Relaxed structures: amorphous Sb23Ge10Se67

A learned potential made each cell by melting and quenching, and DFT then relaxed it at 0 K.

A cell of the glass, with its volume free (Ge10Sb22Se65), relaxed in r2SCAN+rVV10:
97
Lattice="14.3827 0 0 0 14.3827 0 0 0 14.3827" pbc="T T T"
Ge 3.543 7.09 0.01
Se 12.882 2.086 0.095
Se 9.792 9.293 0.247
Sb 0.212 0.126 0.422
Ge 11.72 10.625 0.424
Se 2.429 1.603 0.643
Se 6.623 14.078 0.91
Se 12.409 6.579 0.983
Sb 1.556 9.922 0.986
Se 3.626 5.014 1.168
Se 4.033 9.09 1.159
Se 9.071 5.496 1.351
Se 6.878 6.136 2.117
Se 2.251 12.224 2.059
Sb 10.299 7.641 2.241
Se 7.242 8.403 2.486
Sb 12.708 2.547 2.634
Se 12.727 10.603 2.569
Ge 13.687 6.272 2.943
Se 6.025 2.688 3.013
Se 0.374 4.148 3.006
Sb 5.08 14.333 3.035
Sb 11.923 13.06 3.172
Se 14.226 0.509 3.26
Se 1.189 7.654 3.34
Se 5.687 11.556 3.373
Se 9.651 0.741 3.544
Se 9 12.86 3.513
Se 3.839 5.607 4.444
Se 1.925 11.887 4.385
Ge 4.569 3.392 4.738
Se 12.345 6.746 4.841
Se 2.774 1.853 4.966
Ge 4.09 11.004 4.96
Se 4.084 8.646 5.104
Sb 7.127 9.076 5.092
Se 9.795 9.521 5.116
Sb 7.935 2.008 5.185
Se 6.415 14.34 5.316
Sb 14.234 8.492 5.47
Se 12.184 12.609 5.71
Se 7.395 6.532 5.924
Sb 9.66 11.944 6.023
Se 13.833 3.273 6.218
Se 11.766 2.158 6.34
Sb 4.881 6.274 6.721
Se 5.63 3.474 6.883
Se 4.526 12.052 7.128
Se 1.102 6.881 7.189
Se 1.384 11.042 7.295
Se 0.999 0.083 7.45
Sb 3.574 1.336 7.388
Se 9.006 0.649 7.473
Se 6.827 11.775 7.523
Se 12.394 8.706 8.001
Se 11.304 5.434 8.067
Ge 0.315 2.314 8.199
Sb 8.635 7.264 8.496
Sb 3.13 9.573 8.575
Sb 10.881 2.884 8.677
Se 2.413 3.283 8.671
Se 9.535 10.887 8.88
Se 7.264 1.134 9.012
Ge 14.318 7.761 9.06
Se 12.733 12.727 9.099
Se 7.732 4.932 9.34
Se 6.292 8.125 9.417
Sb 0.914 12.582 9.403
Se 13.164 2.41 9.943
Sb 11.838 10.401 9.911
Sb 6.623 10.588 10.035
Ge 11.511 5.897 10.373
Se 1.292 9.145 10.405
Se 4.113 11.165 10.411
Se 13.742 6.33 10.88
Se 10.604 0.19 10.989
Ge 8.318 0.735 11.119
Se 9.918 7.576 11.059
Se 10.818 4.16 11.832
Sb 8.466 5.348 11.818
Se 0.675 0.366 11.97
Se 4.614 0.6 11.958
Se 2.492 3.898 11.996
Sb 9.931 12.273 12.016
Se 7.467 13.133 12.12
Se 4.9 6.923 12.412
Ge 2.547 1.618 12.598
Se 14.336 11.768 12.651
Se 7.986 2.425 12.79
Se 6.636 10.208 12.793
Se 13.184 9.733 13.141
Se 6.86 7.963 13.158
Se 2.192 11.205 13.171
Se 1.348 7.088 13.563
Sb 5.715 1.772 14.019
Sb 1.377 4.493 14.302
Se 11.128 12.879 14.286

A cell of the glass, with its volume free (Ge10Sb24Se69), relaxed in r2SCAN+rVV10:
103
Lattice="14.6741 0 0 0 14.6741 0 0 0 14.6741" pbc="T T T"
Se 2.186 12.241 0.225
Se 7.796 1.547 0.303
Se 11.174 12.6 0.55
Sb 8.586 6.826 0.819
Se 2.318 3.851 0.987
Sb 14.312 7.647 1.35
Se 4.93 6.848 1.589
Sb 7.176 3.611 1.709
Se 1.802 9.102 1.653
Se 4.861 14.362 1.746
Se 9.588 4.596 1.781
Se 12.695 9.665 1.833
Se 5.423 10.472 1.905
Ge 3.82 12.186 1.943
Se 9.658 11.61 2.054
Se 7.807 13.032 2.343
Se 0.902 0.26 2.731
Sb 9.191 0.513 2.847
Se 8.952 8.482 2.9
Se 12.178 1.958 3.046
Sb 1.239 2.709 2.957
Ge 3.155 7.647 2.973
Ge 11.254 8.547 3.35
Se 12.924 12.984 3.495
Se 7.268 2.016 3.789
Se 13.636 3.614 3.838
Se 12.138 6.542 4.029
Se 2.725 11.94 3.983
Se 1.6 6.199 4.169
Sb 3.027 14.474 4.476
Se 6.653 5.361 4.717
Se 0.08 9.869 4.926
Se 4.157 8.537 4.955
Se 2.712 2.866 5.08
Sb 12.319 0.424 5.207
Ge 13.04 11.467 5.223
Se 9.831 14.402 5.347
Se 10.985 10.057 5.392
Sb 8.89 4.168 5.487
Sb 7.524 7.567 5.818
Sb 13.928 7.558 5.885
Ge 2.79 6.997 6.179
Se 5.306 14.61 6.427
Se 1.45 14.011 6.451
Sb 0.753 2.12 6.733
Se 11.679 2.84 6.881
Se 7.314 11.052 6.881
Se 9.302 6.232 7.128
Se 11.79 8.676 7.146
Se 7.64 2.799 7.307
Se 3.939 5.231 7.301
Se 12.896 12.527 7.339
Se 3.561 11.145 7.392
Se 0.076 4.777 7.508
Se 1.462 7.966 7.84
Sb 7.545 13.451 7.802
Se 5.899 7.79 7.87
Sb 9.831 1.677 8.204
Sb 3.696 13.626 8.21
Sb 14.115 10.496 8.514
Ge 2.096 4.56 8.665
Se 2.316 2.168 8.796
Sb 5.663 10.411 8.804
Se 12.627 6.454 9.557
Se 9.571 12.165 9.595
Se 5.982 13.136 9.812
Se 1.244 11.848 9.95
Se 12.214 14.607 10.026
Se 9.9 3.562 10.058
Se 5.748 4.247 10.058
Sb 7.141 6.482 10.147
Sb 12.444 3.896 10.228
Se 10.605 7.326 10.391
Se 8.494 10.343 10.631
Se 12.635 10.313 10.646
Se 1.91 5.401 10.858
Sb 0.071 0.078 11.209
Se 5.059 7.653 11.3
Ge 4.21 5.455 11.412
Se 8.237 0.513 11.514
Sb 10.432 13.885 11.719
Se 2.939 14.496 11.748
Ge 14.534 11.163 11.755
Se 4.501 10.956 12.05
Ge 10.388 6.235 12.508
Sb 7.11 11.449 12.614
Se 4.211 2.46 12.694
Se 8.14 5.505 12.691
Se 1.158 9.363 12.675
Se 0.046 2.156 12.824
Se 12.099 4.61 12.756
Sb 9.371 2.436 12.971
Se 14.109 13.077 13.118
Se 10.482 11.643 13.218
Ge 3.733 12.868 13.236
Se 14.249 7.8 13.382
Se 11.342 0.828 13.563
Se 4.474 4.644 13.635
Se 7.285 9.134 13.773
Sb 2.238 1.492 14.066
Se 5.672 13.821 14.26
Se 10.757 7.673 14.366
Sb 4.736 8.957 14.545

A cell of the glass, with its volume free (Ge10Sb22Se65), relaxed in r2SCAN+rVV10:
97
Lattice="14.3129 0 0 0 14.3129 0 0 0 14.3129" pbc="T T T"
Se 7.542 12.593 0.149
Se 12.406 4.959 0.254
Se 1.86 8.913 0.649
Sb 5.444 6.273 0.729
Sb 13.552 8.997 0.685
Ge 9.238 14.245 0.805
Se 8.754 6.725 1.077
Sb 12.209 2.521 1.238
Sb 1.556 2.014 1.48
Se 3.168 5.037 1.487
Se 8.094 10.724 1.464
Se 11.103 13.159 1.653
Sb 11.158 6.485 1.931
Se 1.879 13.746 1.924
Ge 5.961 1.234 1.998
Se 8.283 1.706 2.191
Se 5.076 8.402 2.156
Se 5.558 13.256 2.536
Se 10.706 9.502 2.908
Se 13.826 2.527 3.287
Se 0.203 6.614 3.401
Se 4.488 2.296 3.489
Se 14.106 10.272 3.478
Se 10.871 4.613 3.728
Sb 7.159 8.163 3.756
Sb 1.817 4.671 4.043
Se 6.784 5.612 4.073
Sb 1.877 8.546 4.115
Sb 10.666 11.822 4.155
Sb 3.614 14.147 4.175
Se 8.278 12.811 4.5
Se 12.303 13.814 4.597
Ge 8.966 5.312 4.992
Sb 11.783 8.353 5.005
Se 3.542 6.368 5.139
Se 0.644 11.847 5.082
Sb 10.056 1.798 5.152
Se 2.916 11.71 5.171
Se 1.74 1.231 5.59
Se 5.722 9.396 5.762
Se 9.453 7.384 6.044
Se 0.111 4.951 6.263
Se 11.292 10.467 6.383
Se 8.794 14.127 6.352
Se 5.103 14.224 6.441
Se 8.578 3.538 6.473
Se 0.993 8.734 6.594
Se 11.862 2.182 6.981
Ge 12.5 14.234 6.952
Ge 3.438 1.334 7.265
Sb 2.037 6.527 7.332
Se 4.239 3.548 7.631
Se 6.334 6.093 7.714
Se 0.537 3.25 7.87
Ge 6.146 8.454 7.857
Se 0.25 13.729 8.016
Se 11.986 6.785 8.139
Se 11.093 12.899 8.357
Se 7.559 12.384 8.808
Se 8.146 9.065 9.057
Sb 6.741 0.476 9.324
Se 4.245 8.685 9.336
Sb 10.461 5.043 9.425
Se 13.978 6.831 9.418
Se 2.845 0.826 9.535
Ge 13.123 12.726 9.627
Se 8.973 1.745 9.689
Se 3.985 11.031 9.654
Ge 14.271 4.489 9.818
Se 6.451 5.7 10.042
Se 14.121 10.584 9.962
Sb 3.926 3.076 10.193
Se 12.243 3.718 10.77
Ge 7.972 7.406 10.804
Se 10.632 10.313 10.809
Sb 6.512 11.405 11.007
Sb 10.036 14.025 11.119
Se 1.826 4.393 11.242
Se 9.978 6.444 11.56
Se 12.657 13.994 11.563
Se 6.097 13.879 11.738
Ge 12.76 10.016 11.854
Sb 2.65 10.482 12.06
Se 1.853 12.937 12.309
Se 9.282 11.454 12.461
Se 13.236 7.828 12.617
Se 7.041 8.368 12.777
Se 4.1 6.831 12.857
Se 9.725 1.296 13.233
Se 3.43 1.922 13.424
Se 4.631 10.825 13.633
Se 13.105 11.266 13.822
Se 14.095 1.775 13.903
Sb 1.819 6.45 14.048
Sb 9.291 9.065 14
Sb 3.76 13.433 13.986
Se 5.686 2.194 14.138

A cell of the glass, with its volume free (Ge10Sb24Se69), relaxed in r2SCAN+rVV10:
103
Lattice="14.4762 0 0 0 14.4762 0 0 0 14.4762" pbc="T T T"
Se 11.172 8.321 0.107
Se 5.78 2.215 0.581
Sb 8.407 1.611 0.661
Se 7.371 9.963 0.698
Se 3.353 10.514 0.733
Se 2.46 14.289 0.73
Se 11.278 0.129 0.774
Se 7.949 5.716 0.996
Se 11.508 5.043 1.076
Sb 3.003 7.253 1.272
Sb 5.012 14.122 1.435
Sb 13.745 0.599 1.513
Se 7.688 13.853 1.791
Se 10.41 11.418 2.01
Se 14.245 11.489 2.133
Ge 9.573 4.696 2.389
Se 3.104 4.956 2.435
Se 13.622 2.89 2.801
Se 1.038 8.033 2.834
Se 4.948 11.793 2.8
Sb 9.709 9.081 2.93
Se 8.938 2.521 3.031
Se 4.857 8.199 3.014
Sb 1.9 10.45 3.21
Se 4.336 1.36 3.455
Se 12.183 8.589 3.639
Se 6.212 4.614 4.09
Ge 4.373 6.131 4.105
Ge 13.083 10.748 4.083
Se 9.967 5.685 4.51
Se 0.492 14.236 4.568
Sb 9.12 12.633 4.687
Ge 13.59 1.703 4.813
Se 11.93 12.693 4.782
Se 6.114 12.406 4.902
Ge 2.651 0.769 4.985
Se 9.066 10.127 5.343
Se 11.337 1.433 5.504
Se 2.357 3.096 5.521
Ge 7.882 5.339 5.63
Se 6.849 1.129 5.733
Se 0.325 10.39 5.694
Sb 5.935 9.879 5.865
Se 13.311 4.911 6.132
Sb 14.421 7.524 6.147
Se 3.343 6.636 6.164
Se 0.144 3.075 6.627
Se 7.876 7.395 6.761
Se 3.11 13.779 6.758
Se 11.963 8.016 6.934
Se 3.472 10.252 6.866
Se 8.589 0.917 7.301
Se 9.003 12.999 7.345
Se 7.76 3.931 7.547
Se 12.027 0.823 7.679
Sb 4.406 4.712 7.696
Sb 5.549 14.096 7.705
Sb 11.922 12.662 7.834
Se 6.741 10.37 8.313
Se 0.85 7.346 8.587
Sb 2.412 1.601 8.963
Se 11.153 5.041 9.03
Ge 4.473 10.713 8.972
Se 0.001 13.049 8.958
Se 5.009 1.816 9.1
Sb 7.817 6.115 9.053
Sb 1.184 9.905 9.16
Se 2.32 4.275 9.314
Se 5.254 6.607 9.301
Se 9.946 8.994 9.269
Sb 12.157 7.483 9.47
Se 4.172 12.833 9.901
Se 13.277 2.039 10.312
Se 11.12 12.694 10.495
Se 8.99 2.128 10.628
Se 3.326 9.367 10.628
Ge 12.072 3.946 10.882
Ge 13.406 12.21 10.863
Se 13.927 9.892 11.124
Se 2.087 0.778 11.434
Ge 9.074 9.437 11.393
Se 7.614 11.281 11.452
Se 7.675 0.594 11.791
Se 6.278 4.175 11.84
Sb 3.988 5.452 12.021
Se 0.57 6.789 12.031
Sb 1.041 3.052 12.083
Se 7.653 7.707 12.185
Sb 5.317 1.821 12.388
Se 10.28 3.185 12.39
Se 13.053 5.474 12.521
Sb 12.117 0.572 12.636
Sb 5.981 9.667 12.969
Se 10.816 10.071 13.006
Se 13.86 13.072 13.014
Se 5.313 13.079 13.419
Sb 2.766 12.412 13.454
Se 2.946 3.733 13.774
Sb 9.88 6.142 13.752
Se 13.693 2.338 13.939
Se 4.99 6.954 14.018
Se 0.769 7.564 14.2
Sb 8.912 11.832 14.364

A cell of the glass, with its volume free (Ge10Sb22Se65), relaxed in r2SCAN+rVV10:
97
Lattice="14.4589 0 0 0 14.4589 0 0 0 14.4589" pbc="T T T"
Se 6.741 11.556 -0.001
Se 13.382 0.24 0.275
Se 10.2 9.941 0.479
Se 13.669 4.016 0.717
Se 0.877 7.613 0.784
Ge 10.177 12.305 0.888
Se 2.725 1.073 1.305
Ge 6.47 7.104 1.672
Se 6.222 1.583 1.757
Ge 0.618 0.094 1.897
Sb 4.848 3.79 1.919
Se 1.144 12.226 1.918
Se 8.335 13.462 1.989
Ge 14.204 5.899 2.056
Ge 6.392 10.505 2.132
Se 4.087 9.819 2.25
Se 12.087 12.395 2.357
Se 7.083 5.017 2.52
Se 4.286 7.487 2.617
Se 10.674 5.543 2.673
Se 7.827 8.7 2.742
Se 12.372 7.083 3.047
Se 10.269 2.045 3.255
Sb 3.986 0.192 3.559
Se 1.303 5.054 3.596
Se 7.33 12.059 3.667
Se 11.376 10.664 3.82
Se 0.107 0.992 4.022
Se 4.307 2.538 4.484
Ge 10.621 4.033 4.546
Sb 8.291 1.627 4.913
Sb 1.868 7.302 4.874
Se 1.737 14.004 4.915
Se 0.04 10.469 5.029
Sb 11.508 14.003 5.432
Se 10.176 11.755 5.572
Se 8.548 4.103 5.724
Sb 6.93 7.639 5.687
Se 12.577 4.231 5.857
Se 5.951 10.11 5.936
Se 2.228 10.323 5.925
Se 3.813 5.992 6.056
Se 9.424 8.039 6.235
Sb 13.214 9.07 6.822
Se 4.321 13.194 6.755
Se 9.788 0.806 6.911
Se 0.284 6.963 6.862
Se 2.531 4.259 7.05
Sb 3.578 1.252 7.139
Sb 6.948 13.354 7.246
Se 13.166 13.601 7.368
Se 6.006 2.221 7.485
Se 7.182 10.819 7.822
Se 6.55 6.786 8.141
Sb 1.742 11.708 8.098
Sb 9.061 6.267 8.182
Sb 11.706 3.748 8.303
Se 13.867 2.526 8.994
Se 14.217 10.149 8.967
Se 12.555 6.222 9.121
Se 2.094 4.888 9.268
Ge 11.903 13.36 9.352
Se 3.59 10.534 9.494
Se 10.532 11.443 9.57
Se 2.998 0.77 9.669
Se 8.255 3.557 9.665
Se 7.284 13.726 9.767
Sb 6.413 1.702 9.991
Sb 2.251 8.374 9.965
Se 10.664 0.755 10.168
Se 9.202 7.353 10.606
Sb 3.387 3.07 10.804
Se 13.773 13.442 10.837
Ge 11.322 6.401 11.122
Se 4.433 7.381 11.133
Sb 12.95 1.519 11.212
Se 0.541 5.542 11.908
Sb 11.331 11.183 12.045
Sb 8.453 4.311 12.138
Se 11.092 4.26 12.164
Se 1.305 9.417 12.222
Se 1.563 2.248 12.501
Se 5.134 0.046 12.683
Se 1.9 13.108 12.665
Se 12.177 7.956 12.766
Se 9.269 9.823 12.797
Se 8.395 1.807 12.945
Ge 0.04 7.558 13.002
Se 5.01 10.898 12.96
Se 10.351 13.396 13.262
Sb 4.159 8.333 13.473
Se 5.183 3.918 13.574
Ge 6.197 1.818 13.837
Se 6.63 7.505 13.827
Sb 1.554 4.369 14.006
Sb 14.323 12.327 14.036
Sb 3.758 13.093 14.432

A cell of the glass, with its volume free (Ge10Sb24Se69), relaxed in r2SCAN+rVV10:
103
Lattice="14.6285 0 0 0 14.6285 0 0 0 14.6285" pbc="T T T"
Se 8.996 2.405 0.023
Sb 14.523 0.247 0.14
Se 13.582 6.666 0.097
Sb 5.203 13.606 0.579
Se 11.913 0.43 0.661
Se 3.235 0.695 0.669
Se 2.27 4.527 1.047
Se 4.872 7.574 1.036
Ge 8.67 10.64 1.229
Sb 11.642 12.595 1.421
Se 9.067 12.956 1.494
Se 11.841 3.82 1.699
Se 1.042 11.996 1.854
Se 10.62 9.449 2.006
Sb 3.341 10.735 1.975
Ge 3.146 6.359 2.19
Sb 14.408 5.465 2.286
Se 8.726 6.112 2.291
Se 0.177 1.251 2.486
Se 1.272 7.723 2.707
Se 7.119 9.779 2.807
Se 4.882 12.639 3.034
Sb 2.33 14.488 3.035
Sb 4.586 3.196 3.126
Ge 10.76 5.256 3.221
Ge 8.916 8.278 3.246
Se 12.416 6.905 3.809
Se 12.156 13.181 3.999
Se 4.053 5.486 4.214
Sb 0.133 11.286 4.384
Se 9 0.121 4.455
Sb 12.06 2.179 4.479
Se 3.238 1.689 4.746
Se 6.67 3.198 4.751
Sb 10.182 11.73 5.008
Se 14.204 3.521 5.124
Se 10.242 3.969 5.127
Se 2.512 10.217 5.065
Sb 6.632 0.767 5.498
Se 0.922 13.585 5.487
Se 9.235 8.181 5.563
Se 11.865 9.862 5.798
Se 5.187 8.153 5.884
Sb 12.828 5.496 6.267
Sb 7.221 6.606 6.277
Sb 3.146 12.399 6.342
Se 0.478 6.842 6.526
Ge 9.77 0.268 6.696
Se 11.84 1.327 6.977
Se 13.479 11.095 7.001
Se 6.643 11.235 7.008
Se 10.157 12.681 7.463
Se 2.612 3.631 7.591
Se 7.906 1.299 7.736
Se 4.893 4.212 7.993
Se 11.692 7.779 8.224
Sb 5.567 9.211 8.247
Se 3.699 0.265 8.528
Se 2.178 11.401 8.549
Se 10.117 4.237 8.617
Se 7.648 7.614 8.629
Sb 1.155 5.568 8.708
Sb 14.003 8.976 8.711
Se 14.465 0.14 8.76
Se 13.447 4.068 8.764
Se 2.924 7.635 8.965
Sb 7.355 12.588 9.136
Se 8.122 4.651 9.704
Ge 3.401 12.95 9.91
Sb 11.886 5.836 10.009
Sb 1.806 1.247 10.078
Se 5.174 5.226 10.122
Se 8.655 10.592 10.211
Se 11.135 0.919 10.342
Se 12.979 14.065 10.413
Se 12.92 10.567 10.502
Se 5.299 11.821 10.698
Se 14.264 6.966 10.92
Se 7.761 2.627 11.019
Sb 4.745 2.907 11.218
Ge 3.007 7.974 11.306
Se 2.209 4.173 11.511
Se 1.759 10.003 11.755
Se 2.26 13.904 11.759
Se 5.278 8.41 11.895
Ge 13.174 8.812 12.047
Se 13.941 3.401 12.081
Se 7.734 13.807 12.247
Se 11.605 3.727 12.323
Ge 8.855 11.704 12.286
Se 11.046 7.985 12.567
Sb 10.114 0.236 12.849
Se 2.25 6.15 12.826
Se 11.082 12.296 12.814
Ge 7.575 3.542 13.29
Se 7.869 5.894 13.293
Sb 5.218 6.282 13.41
Se 0.37 9.42 13.536
Se 7.853 10.093 13.722
Se 5.236 3.103 13.764
Sb 11.282 5.69 14.2
Se 4.044 11.558 14.19
Se 14.6 2.806 14.253
